Relaxed structures from a DFT study of the MnP-type NiSi(010) / C11b MoSi2(110) junction

They can include metastable forms and reference structures, such as a clean host or a free molecule. Learned potentials proposed many of the starting structures, and made any amorphous part.

The stack (Mo40Ni71Si151), relaxed in r2SCAN under constraints:
262
Lattice="11.7924 0 0 1.2675 12.0417 0 0 0 35" pbc="T T F"
Si 10.081 0.249 6.5
Ni 6.314 0.539 6.5
Si 1.489 0.639 6.5
Ni 3.729 1.165 6.5
Si 5.617 2.657 6.5
Ni 1.851 2.948 6.5
Si 8.818 3.047 6.5
Ni 11.057 3.574 6.5
Si 1.154 5.066 6.5
Ni 9.18 5.356 6.5
Si 4.354 5.455 6.5
Ni 6.594 5.982 6.5
Si 8.483 7.474 6.5
Ni 4.716 7.764 6.5
Si 11.683 7.864 6.5
Ni 2.131 8.39 6.5
Si 4.019 9.882 6.5
Ni 12.045 10.173 6.5
Si 7.22 10.272 6.5
Ni 9.459 10.799 6.5
Ni 0.001 0.012 8.177
Si 8.027 0.302 8.177
Ni 9.915 1.794 8.177
Si 0.362 2.321 8.177
Ni 7.329 2.421 8.177
Si 3.563 2.711 8.177
Ni 5.452 4.203 8.177
Si 7.691 4.73 8.177
Ni 2.866 4.829 8.177
Si 10.892 5.119 8.177
Ni 0.988 6.611 8.177
Si 3.228 7.138 8.177
Ni 10.195 7.237 8.177
Si 6.429 7.527 8.177
Ni 8.317 9.019 8.177
Si 10.557 9.546 8.177
Ni 5.731 9.646 8.177
Si 1.965 9.936 8.177
Ni 3.854 11.428 8.177
Si 6.093 11.955 8.177
Si 10.081 0.249 9.855
Ni 6.314 0.539 9.855
Si 1.489 0.639 9.855
Ni 3.729 1.165 9.855
Si 5.617 2.657 9.855
Ni 1.851 2.948 9.855
Si 8.818 3.047 9.855
Ni 11.057 3.574 9.855
Si 1.154 5.066 9.855
Ni 9.18 5.356 9.855
Si 4.354 5.455 9.855
Ni 6.594 5.982 9.855
Si 8.483 7.474 9.855
Ni 4.716 7.764 9.855
Si 11.683 7.864 9.855
Ni 2.131 8.39 9.855
Si 4.019 9.882 9.855
Ni 12.045 10.173 9.855
Si 7.22 10.272 9.855
Ni 9.459 10.799 9.855
Ni 11.787 0.034 11.541
Si 8.051 0.314 11.513
Ni 9.899 1.786 11.548
Si 0.368 2.33 11.539
Ni 7.33 2.433 11.524
Si 3.559 2.73 11.53
Ni 5.452 4.222 11.531
Si 7.703 4.729 11.546
Ni 2.858 4.836 11.531
Si 10.894 5.111 11.538
Ni 0.972 6.598 11.536
Si 3.232 7.123 11.525
Ni 10.193 7.235 11.536
Si 6.443 7.522 11.526
Ni 8.32 9.01 11.527
Si 10.573 9.534 11.527
Ni 5.734 9.636 11.489
Si 1.945 9.953 11.511
Ni 3.842 11.444 11.522
Si 6.077 11.944 11.503
Ni 6.32 0.555 13.105
Ni 2.11 8.376 13.145
Si 3.994 9.823 13.106
Si 1.501 0.673 13.21
Ni 3.754 1.205 13.193
Si 5.624 2.664 13.189
Ni 11.045 3.539 13.195
Si 1.143 5.038 13.235
Ni 9.205 5.34 13.229
Si 4.362 5.48 13.229
Ni 6.611 5.996 13.223
Si 8.51 7.47 13.233
Ni 4.749 7.756 13.171
Si 11.659 7.863 13.236
Ni 12.058 10.167 13.212
Si 7.22 10.275 13.176
Ni 9.466 10.767 13.174
Si 10.073 0.244 13.25
Ni 1.852 2.939 13.262
Si 8.801 3.017 13.266
Ni 3.861 11.385 14.676
Si 7.9 0.197 14.809
Ni 5.444 4.177 14.842
Si 7.686 4.746 14.836
Ni 0.94 6.609 14.801
Ni 5.705 9.696 14.804
Ni 1.317 12.01 14.824
Si 6.082 11.987 14.798
Si 3.533 2.723 14.929
Ni 2.925 4.888 14.892
Si 3.102 7.212 14.894
Si 6.407 7.572 14.886
Ni 8.318 9.005 14.919
Si 10.522 9.517 14.85
Si 2.122 9.879 14.874
Ni 9.835 1.75 14.96
Si 0.274 2.346 14.972
Ni 7.297 2.41 14.978
Si 10.979 5.023 14.951
Ni 10.218 7.211 14.965
Si 1.753 0.463 16.387
Ni 9.292 5.321 16.427
Si 4.453 8.494 16.353
Ni 6.375 0.445 16.477
Si 8.358 7.346 16.504
Si 7.13 10.246 16.456
Si 12.081 10.456 16.491
Si 5.523 2.554 16.563
Si 1.683 3.814 16.562
Si 8.756 3.133 16.675
Si 4.524 5.361 16.677
Si 9.142 0.514 16.785
Ni 11.079 3.492 16.753
Si 11.839 7.203 16.78
Ni 1.868 8.68 16.831
Ni 9.464 10.434 16.82
Ni 5.195 11.565 16.941
Ni 6.788 4.576 16.971
Ni 2.327 6.175 16.974
Ni 11.354 0.906 17.058
Ni 3.311 1.963 17.057
Ni 6.126 6.989 17.077
Si 10.019 4.442 18.644
Si 6.761 1.309 18.674
Si 9.046 8.84 18.711
Si 2.325 9.9 18.714
Mo 1.787 0.304 18.834
Si 4.29 0.811 18.833
Mo 9.3 1.816 18.848
Si 11.799 2.363 18.799
Mo 0.742 4.845 18.817
Si 3.275 5.281 18.835
Mo 8.251 6.379 18.808
Si 10.762 6.819 18.827
Si 1.546 7.368 18.83
Mo 4.017 7.868 18.767
Si 6.519 8.443 18.791
Mo 11.548 9.33 18.765
Si 4.763 10.3 18.787
Mo 7.293 10.852 18.818
Si 2.48 2.923 18.864
Mo 5.014 3.361 18.879
Si 7.549 3.693 18.885
Si 5.81 5.767 18.912
Si 9.77 11.392 18.901
Si 12.383 11.72 18.88
Si 3.008 0.575 21.045
Mo 8.789 4.081 21.042
Si 11.296 4.585 21.026
Mo 12.05 7.1 21.028
Si 2.783 7.6 21.047
Si 5.262 8.098 21.022
Mo 7.788 8.602 21.031
Si 10.305 9.096 21.026
Si 12.797 9.596 21.007
Mo 3.524 10.095 21.044
Si 6.038 10.604 21.039
Si 0.528 0.07 21.067
Mo 5.521 1.068 21.053
Si 8.044 1.562 21.051
Si 10.542 2.08 21.056
Mo 1.252 2.579 21.057
Si 3.771 3.075 21.082
Si 6.265 3.565 21.076
Si 1.98 5.093 21.055
Mo 4.513 5.599 21.053
Si 7.052 6.095 21.063
Si 9.513 6.595 21.05
Si 8.524 11.105 21.076
Mo 11.062 11.597 21.055
Mo 1.756 0.319 23.321
Si 4.282 0.817 23.314
Si 6.761 1.32 23.325
Mo 9.284 1.823 23.317
Si 11.806 2.329 23.327
Si 2.493 2.827 23.325
Mo 5.02 3.334 23.322
Si 7.551 3.833 23.314
Si 10.028 4.334 23.321
Mo 0.753 4.84 23.314
Si 3.276 5.342 23.328
Si 5.763 5.843 23.326
Mo 8.29 6.341 23.319
Si 10.811 6.845 23.314
Si 1.497 7.349 23.317
Mo 4.026 7.845 23.316
Si 6.548 8.35 23.308
Si 9.028 8.848 23.315
Mo 11.552 9.349 23.311
Si 2.282 9.851 23.312
Si 4.761 10.352 23.314
Mo 7.287 10.854 23.32
Si 9.814 11.353 23.327
Si 12.295 11.856 23.327
Si 0.516 0.07 25.583
Si 2.996 0.571 25.583
Mo 5.52 1.073 25.583
Si 8.044 1.575 25.583
Si 10.525 2.076 25.583
Mo 1.257 2.578 25.583
Si 3.78 3.08 25.583
Si 6.261 3.581 25.583
Mo 8.785 4.083 25.583
Si 11.309 4.585 25.583
Si 1.998 5.086 25.583
Mo 4.522 5.589 25.583
Si 7.045 6.091 25.583
Si 9.526 6.592 25.583
Mo 12.05 7.094 25.583
Si 2.782 7.596 25.583
Si 5.263 8.097 25.583
Mo 7.787 8.599 25.583
Si 10.31 9.101 25.583
Si 12.791 9.602 25.583
Mo 3.523 10.104 25.583
Si 6.047 10.606 25.583
Si 8.528 11.107 25.583
Mo 11.052 11.609 25.583
Mo 1.756 0.32 27.849
Si 4.28 0.822 27.849
Si 6.761 1.323 27.849
Mo 9.285 1.825 27.849
Si 11.809 2.328 27.849
Si 2.497 2.829 27.849
Mo 5.021 3.331 27.849
Si 7.545 3.833 27.849
Si 10.026 4.334 27.849
Mo 0.757 4.836 27.849
Si 3.281 5.338 27.849
Si 5.762 5.839 27.849
Mo 8.286 6.341 27.849
Si 10.81 6.843 27.849
Si 1.498 7.344 27.849
Mo 4.022 7.846 27.849
Si 6.546 8.348 27.849
Si 9.027 8.849 27.849
Mo 11.551 9.352 27.849
Si 2.282 9.854 27.849
Si 4.763 10.355 27.849
Mo 7.287 10.857 27.849
Si 9.811 11.359 27.849
Si 12.292 11.86 27.849

The stack (Mo40Ni72Si152), relaxed in r2SCAN under constraints:
264
Lattice="11.7924 0 0 1.2675 12.0417 0 0 0 35" pbc="T T F"
Si 10.081 0.249 6.5
Ni 6.314 0.539 6.5
Si 1.489 0.639 6.5
Ni 3.729 1.165 6.5
Si 5.617 2.657 6.5
Ni 1.851 2.948 6.5
Si 8.818 3.047 6.5
Ni 11.057 3.574 6.5
Si 1.154 5.066 6.5
Ni 9.18 5.356 6.5
Si 4.354 5.455 6.5
Ni 6.594 5.982 6.5
Si 8.483 7.474 6.5
Ni 4.716 7.764 6.5
Si 11.683 7.864 6.5
Ni 2.131 8.39 6.5
Si 4.019 9.882 6.5
Ni 12.045 10.173 6.5
Si 7.22 10.272 6.5
Ni 9.459 10.799 6.5
Ni 0.001 0.012 8.177
Si 8.027 0.302 8.177
Ni 9.915 1.794 8.177
Si 0.362 2.321 8.177
Ni 7.329 2.421 8.177
Si 3.563 2.711 8.177
Ni 5.452 4.203 8.177
Si 7.691 4.73 8.177
Ni 2.866 4.829 8.177
Si 10.892 5.119 8.177
Ni 0.988 6.611 8.177
Si 3.228 7.138 8.177
Ni 10.195 7.237 8.177
Si 6.429 7.527 8.177
Ni 8.317 9.019 8.177
Si 10.557 9.546 8.177
Ni 5.731 9.646 8.177
Si 1.965 9.936 8.177
Ni 3.854 11.428 8.177
Si 6.093 11.955 8.177
Si 10.081 0.249 9.855
Ni 6.314 0.539 9.855
Si 1.489 0.639 9.855
Ni 3.729 1.165 9.855
Si 5.617 2.657 9.855
Ni 1.851 2.948 9.855
Si 8.818 3.047 9.855
Ni 11.057 3.574 9.855
Si 1.154 5.066 9.855
Ni 9.18 5.356 9.855
Si 4.354 5.455 9.855
Ni 6.594 5.982 9.855
Si 8.483 7.474 9.855
Ni 4.716 7.764 9.855
Si 11.683 7.864 9.855
Ni 2.131 8.39 9.855
Si 4.019 9.882 9.855
Ni 12.045 10.173 9.855
Si 7.22 10.272 9.855
Ni 9.459 10.799 9.855
Ni 11.788 0.033 11.542
Si 8.044 0.308 11.518
Si 0.367 2.33 11.542
Ni 7.322 2.429 11.528
Ni 5.446 4.202 11.539
Si 7.693 4.727 11.538
Ni 2.866 4.82 11.524
Si 10.888 5.11 11.535
Ni 0.973 6.601 11.538
Si 3.223 7.117 11.514
Ni 10.197 7.239 11.531
Si 6.472 7.533 11.511
Ni 8.321 9.021 11.528
Si 10.568 9.54 11.521
Ni 5.735 9.648 11.503
Si 1.958 9.957 11.507
Ni 3.837 11.448 11.533
Si 6.062 11.953 11.512
Ni 9.901 1.79 11.556
Si 3.55 2.696 11.557
Ni 6.303 0.546 13.117
Ni 4.78 7.769 13.095
Si 4.015 9.844 13.139
Si 10.074 0.248 13.249
Si 1.489 0.662 13.237
Si 5.605 2.655 13.221
Ni 11.04 3.549 13.215
Si 1.157 5.022 13.205
Ni 9.194 5.355 13.207
Si 4.391 5.459 13.218
Ni 6.638 6.02 13.223
Si 8.557 7.51 13.241
Si 11.65 7.855 13.241
Ni 2.09 8.39 13.158
Ni 12.05 10.17 13.192
Si 7.201 10.259 13.214
Ni 9.459 10.762 13.186
Ni 3.737 1.19 13.275
Ni 1.852 2.93 13.263
Si 8.791 3.028 13.256
Si 3.14 7.096 14.639
Si 7.924 0.238 14.771
Si 7.67 4.782 14.838
Ni 3.861 11.36 14.793
Ni 1.289 12.001 14.829
Ni 5.449 4.185 14.856
Ni 2.931 4.874 14.923
Si 10.852 5.03 14.934
Ni 0.953 6.547 14.858
Si 6.526 7.582 14.874
Si 10.553 9.561 14.879
Ni 5.698 9.686 14.903
Si 2.014 9.873 14.868
Si 6.132 12.009 14.854
Ni 9.813 1.761 14.958
Si 0.254 2.317 14.959
Ni 7.309 2.429 14.973
Si 3.479 2.708 15.049
Ni 10.258 7.261 15.003
Ni 8.348 9.048 14.957
Si 4.509 7.898 16.255
Si 1.799 0.616 16.379
Si 1.111 4.834 16.362
Ni 9.217 5.365 16.433
Ni 6.495 0.474 16.528
Si 7.221 10.278 16.527
Si 5.635 2.592 16.606
Si 8.466 7.438 16.567
Si 12.018 10.596 16.574
Si 8.719 3.176 16.702
Si 3.792 10.024 16.718
Si 9.051 0.637 16.831
Ni 10.938 3.585 16.825
Si 4.585 5.204 16.76
Si 11.816 7.526 16.763
Ni 9.54 10.489 16.899
Ni 1.366 2.734 16.956
Ni 6.836 4.587 17.012
Ni 2.558 6.449 17.011
Ni 1.853 8.888 16.996
Ni 5.32 11.572 17.019
Ni 11.331 0.952 17.05
Ni 6.258 6.978 17.14
Ni 3.585 1.898 17.165
Si 6.851 1.382 18.738
Si 10.084 4.565 18.72
Mo 4.098 7.972 18.828
Si 6.616 8.504 18.834
Si 9.132 8.922 18.8
Mo 1.861 0.432 18.883
Mo 9.381 1.904 18.904
Si 11.869 2.458 18.867
Si 2.597 3.015 18.898
Mo 5.114 3.445 18.943
Si 7.636 3.79 18.949
Mo 0.841 4.947 18.887
Si 3.35 5.377 18.89
Mo 8.345 6.466 18.877
Si 10.868 6.92 18.866
Si 1.616 7.459 18.909
Mo 11.618 9.458 18.867
Si 2.348 10.043 18.892
Si 4.903 10.388 18.937
Mo 7.386 10.928 18.901
Si 12.439 11.867 18.945
Si 4.39 0.865 18.961
Si 5.906 5.832 18.995
Si 9.862 11.468 18.983
Si 0.608 0.184 21.135
Si 3.091 0.68 21.125
Mo 5.612 1.161 21.133
Si 8.134 1.661 21.122
Si 10.626 2.184 21.131
Mo 1.344 2.68 21.115
Si 3.861 3.174 21.146
Si 6.355 3.66 21.148
Mo 8.881 4.177 21.107
Si 11.381 4.684 21.089
Si 2.076 5.19 21.125
Mo 4.6 5.696 21.118
Si 7.143 6.19 21.135
Si 9.607 6.692 21.118
Mo 12.137 7.201 21.098
Si 2.871 7.693 21.116
Si 5.354 8.181 21.094
Mo 7.872 8.693 21.103
Si 10.386 9.193 21.11
Si 1.078 9.698 21.12
Mo 3.61 10.193 21.102
Si 6.141 10.693 21.145
Mo 11.148 11.704 21.134
Si 8.618 11.199 21.153
Mo 1.848 0.414 23.389
Si 4.372 0.917 23.389
Si 6.854 1.418 23.405
Mo 9.375 1.922 23.389
Si 11.898 2.429 23.396
Si 2.584 2.927 23.395
Mo 5.111 3.43 23.391
Si 7.642 3.93 23.388
Si 10.118 4.431 23.392
Mo 0.845 4.937 23.38
Si 3.368 5.439 23.401
Si 5.852 5.937 23.397
Mo 8.38 6.436 23.387
Si 10.901 6.941 23.389
Si 1.587 7.445 23.389
Mo 4.114 7.946 23.383
Si 6.638 8.443 23.383
Si 9.116 8.943 23.39
Mo 11.641 9.447 23.384
Si 2.372 9.949 23.395
Si 4.851 10.45 23.399
Mo 7.378 10.95 23.395
Si 9.904 11.453 23.404
Si 12.384 11.958 23.402
Si 0.607 0.167 25.655
Si 3.088 0.668 25.655
Mo 5.612 1.17 25.655
Si 8.136 1.672 25.655
Si 10.617 2.173 25.655
Mo 1.348 2.675 25.655
Si 3.872 3.177 25.655
Si 6.353 3.678 25.655
Mo 8.877 4.18 25.655
Si 11.401 4.682 25.655
Si 2.089 5.183 25.655
Mo 4.613 5.685 25.655
Si 7.137 6.187 25.655
Si 9.618 6.688 25.655
Mo 12.142 7.191 25.655
Si 2.873 7.693 25.655
Si 5.354 8.194 25.655
Mo 7.878 8.696 25.655
Si 10.402 9.198 25.655
Si 1.091 9.699 25.655
Mo 3.615 10.201 25.655
Si 6.138 10.703 25.655
Si 8.619 11.204 25.655
Mo 11.143 11.706 25.655
Mo 1.848 0.417 27.921
Si 4.372 0.919 27.921
Si 6.852 1.42 27.921
Mo 9.376 1.922 27.921
Si 11.9 2.424 27.921
Si 2.589 2.925 27.921
Mo 5.113 3.428 27.921
Si 7.637 3.93 27.921
Si 10.117 4.431 27.921
Mo 0.849 4.933 27.921
Si 3.373 5.435 27.921
Si 5.854 5.936 27.921
Mo 8.378 6.438 27.921
Si 10.902 6.94 27.921
Si 1.59 7.441 27.921
Mo 4.114 7.943 27.921
Si 6.638 8.445 27.921
Si 9.119 8.946 27.921
Mo 11.643 9.448 27.921
Si 2.374 9.95 27.921
Si 4.855 10.451 27.921
Mo 7.379 10.954 27.921
Si 9.903 11.456 27.921
Si 12.384 11.957 27.921

The stack (Mo40Ni71Si151), relaxed in r2SCAN under constraints:
262
Lattice="11.7924 0 0 1.2675 12.0417 0 0 0 35" pbc="T T F"
Si 10.081 0.249 6.5
Ni 6.314 0.539 6.5
Si 1.489 0.639 6.5
Ni 3.729 1.165 6.5
Si 5.617 2.657 6.5
Ni 1.851 2.948 6.5
Si 8.818 3.047 6.5
Ni 11.057 3.574 6.5
Si 1.154 5.066 6.5
Ni 9.18 5.356 6.5
Si 4.354 5.455 6.5
Ni 6.594 5.982 6.5
Si 8.483 7.474 6.5
Ni 4.716 7.764 6.5
Si 11.683 7.864 6.5
Ni 2.131 8.39 6.5
Si 4.019 9.882 6.5
Ni 12.045 10.173 6.5
Si 7.22 10.272 6.5
Ni 9.459 10.799 6.5
Ni 0.001 0.012 8.177
Si 8.027 0.302 8.177
Ni 9.915 1.794 8.177
Si 0.362 2.321 8.177
Ni 7.329 2.421 8.177
Si 3.563 2.711 8.177
Ni 5.452 4.203 8.177
Si 7.691 4.73 8.177
Ni 2.866 4.829 8.177
Si 10.892 5.119 8.177
Ni 0.988 6.611 8.177
Si 3.228 7.138 8.177
Ni 10.195 7.237 8.177
Si 6.429 7.527 8.177
Ni 8.317 9.019 8.177
Si 10.557 9.546 8.177
Ni 5.731 9.646 8.177
Si 1.965 9.936 8.177
Ni 3.854 11.428 8.177
Si 6.093 11.955 8.177
Si 10.081 0.249 9.855
Ni 6.314 0.539 9.855
Si 1.489 0.639 9.855
Ni 3.729 1.165 9.855
Si 5.617 2.657 9.855
Ni 1.851 2.948 9.855
Si 8.818 3.047 9.855
Ni 11.057 3.574 9.855
Si 1.154 5.066 9.855
Ni 9.18 5.356 9.855
Si 4.354 5.455 9.855
Ni 6.594 5.982 9.855
Si 8.483 7.474 9.855
Ni 4.716 7.764 9.855
Si 11.683 7.864 9.855
Ni 2.131 8.39 9.855
Si 4.019 9.882 9.855
Ni 12.045 10.173 9.855
Si 7.22 10.272 9.855
Ni 9.459 10.799 9.855
Ni 11.773 0.018 11.507
Si 8.015 0.318 11.515
Ni 9.902 1.796 11.547
Si 0.368 2.317 11.52
Ni 7.321 2.449 11.504
Ni 2.88 4.813 11.54
Si 7.684 4.757 11.549
Si 10.899 5.127 11.523
Ni 0.986 6.598 11.529
Si 3.241 7.113 11.521
Ni 10.193 7.241 11.533
Si 6.453 7.536 11.521
Ni 8.321 9.023 11.528
Si 10.571 9.534 11.522
Ni 5.736 9.648 11.5
Si 1.95 9.941 11.512
Ni 3.833 11.444 11.531
Si 3.562 2.681 11.566
Ni 5.443 4.192 11.566
Si 6.074 11.974 11.554
Ni 6.349 0.527 13.148
Si 4.017 9.826 13.109
Si 10.086 0.207 13.184
Si 1.407 0.67 13.209
Si 5.59 2.597 13.245
Ni 1.86 2.919 13.233
Si 8.791 3.09 13.181
Ni 11.069 3.562 13.17
Si 1.166 5.014 13.198
Ni 9.204 5.385 13.212
Si 4.405 5.473 13.243
Ni 4.761 7.765 13.158
Si 11.667 7.827 13.242
Ni 2.104 8.354 13.156
Ni 12.063 10.148 13.204
Si 7.212 10.301 13.182
Ni 9.467 10.772 13.174
Ni 3.727 1.16 13.29
Ni 6.634 6.055 13.252
Si 8.53 7.531 13.257
Ni 3.727 11.373 14.621
Si 8.036 0.279 14.757
Ni 9.904 1.834 14.751
Si 7.682 4.76 14.834
Si 3.157 7.202 14.812
Si 10.507 9.469 14.8
Ni 7.351 2.393 14.906
Ni 5.478 4.15 14.871
Ni 2.982 4.906 14.92
Si 10.867 4.98 14.935
Ni 0.988 6.519 14.853
Si 6.501 7.701 14.898
Ni 8.306 9.127 14.932
Si 2.086 9.869 14.869
Ni 5.773 9.885 14.905
Si 0.332 2.291 14.951
Si 3.501 2.734 15.012
Ni 10.236 7.197 14.973
Ni 12.963 12.007 14.963
Si 4.344 0.225 15.384
Si 1.147 4.747 16.334
Si 4.576 8.316 16.282
Si 1.831 0.467 16.391
Ni 9.22 5.317 16.422
Si 7.335 10.79 16.406
Si 12.005 10.279 16.458
Si 9.983 0.583 16.608
Si 5.84 2.469 16.623
Si 8.709 3.057 16.646
Si 8.487 7.477 16.559
Si 4.651 5.308 16.715
Ni 10.966 3.473 16.793
Si 11.844 7.394 16.753
Ni 7.645 0.59 16.927
Ni 1.479 2.631 16.913
Ni 1.867 8.725 16.852
Ni 9.606 10.217 16.937
Ni 3.791 10.301 16.901
Ni 6.862 4.638 17.014
Ni 2.578 6.358 17.001
Ni 3.744 1.77 17.05
Ni 6.268 7.044 17.099
Si 10.167 4.522 18.674
Mo 1.954 0.376 18.847
Mo 9.488 1.834 18.791
Si 11.979 2.36 18.798
Si 2.701 2.938 18.832
Mo 0.919 4.886 18.838
Si 3.428 5.322 18.845
Mo 8.406 6.419 18.84
Mo 4.166 7.973 18.779
Si 6.676 8.537 18.785
Si 9.211 8.845 18.763
Mo 11.708 9.42 18.815
Si 2.458 9.983 18.767
Si 4.988 10.427 18.802
Si 12.529 11.894 18.825
Si 4.498 0.731 18.853
Si 6.903 1.425 18.882
Mo 5.207 3.386 18.893
Si 7.728 3.797 18.897
Si 5.954 5.836 18.937
Si 10.932 6.877 18.852
Si 1.696 7.446 18.86
Mo 7.506 10.922 18.87
Si 9.97 11.442 18.851
Si 11.467 4.639 21.036
Mo 12.219 7.165 21.047
Si 5.431 8.161 21.026
Si 1.173 9.678 21.043
Si 0.697 0.144 21.072
Si 3.183 0.636 21.067
Mo 5.703 1.125 21.093
Si 8.235 1.626 21.078
Si 10.71 2.142 21.057
Mo 1.433 2.644 21.069
Si 3.946 3.13 21.091
Si 6.437 3.632 21.102
Mo 8.969 4.138 21.058
Si 2.16 5.151 21.071
Mo 4.683 5.656 21.07
Si 7.216 6.16 21.084
Si 9.685 6.656 21.078
Si 2.955 7.67 21.057
Mo 7.959 8.66 21.053
Si 10.474 9.167 21.053
Mo 3.696 10.164 21.061
Si 6.22 10.661 21.078
Si 8.722 11.16 21.085
Mo 11.234 11.675 21.064
Mo 1.929 0.381 23.337
Si 4.452 0.88 23.347
Si 6.94 1.381 23.348
Mo 9.462 1.89 23.337
Si 11.982 2.392 23.335
Si 2.668 2.892 23.338
Mo 5.195 3.397 23.343
Si 7.726 3.894 23.336
Si 10.204 4.397 23.337
Mo 0.928 4.904 23.331
Si 3.45 5.405 23.346
Si 5.934 5.905 23.343
Mo 8.462 6.401 23.336
Si 10.985 6.907 23.335
Si 1.672 7.412 23.332
Mo 4.199 7.907 23.333
Si 6.718 8.412 23.326
Si 9.2 8.912 23.333
Mo 11.725 9.413 23.33
Si 2.456 9.915 23.329
Si 4.934 10.415 23.332
Mo 7.463 10.916 23.341
Si 9.991 11.419 23.341
Si 12.467 11.921 23.336
Si 0.69 0.133 25.6
Si 3.171 0.634 25.6
Mo 5.695 1.136 25.6
Si 8.219 1.638 25.6
Si 10.7 2.139 25.6
Mo 1.431 2.641 25.6
Si 3.955 3.143 25.6
Si 6.436 3.644 25.6
Mo 8.96 4.146 25.6
Si 11.484 4.648 25.6
Si 2.172 5.149 25.6
Mo 4.696 5.651 25.6
Si 7.22 6.153 25.6
Si 9.701 6.654 25.6
Mo 12.225 7.157 25.6
Si 2.956 7.659 25.6
Si 5.437 8.16 25.6
Mo 7.961 8.662 25.6
Si 10.485 9.164 25.6
Si 1.174 9.665 25.6
Mo 3.697 10.167 25.6
Si 6.221 10.669 25.6
Si 8.702 11.17 25.6
Mo 11.226 11.672 25.6
Mo 1.931 0.383 27.867
Si 4.454 0.885 27.867
Si 6.935 1.386 27.867
Mo 9.459 1.888 27.867
Si 11.983 2.39 27.867
Si 2.672 2.891 27.867
Mo 5.195 3.394 27.867
Si 7.719 3.896 27.867
Si 10.2 4.397 27.867
Mo 0.932 4.899 27.867
Si 3.456 5.401 27.867
Si 5.937 5.902 27.867
Mo 8.46 6.404 27.867
Si 10.984 6.906 27.867
Si 1.673 7.407 27.867
Mo 4.197 7.909 27.867
Si 6.721 8.411 27.867
Si 9.202 8.912 27.867
Mo 11.725 9.414 27.867
Si 2.457 9.916 27.867
Si 4.938 10.418 27.867
Mo 7.462 10.92 27.867
Si 9.986 11.422 27.867
Si 12.467 11.923 27.867
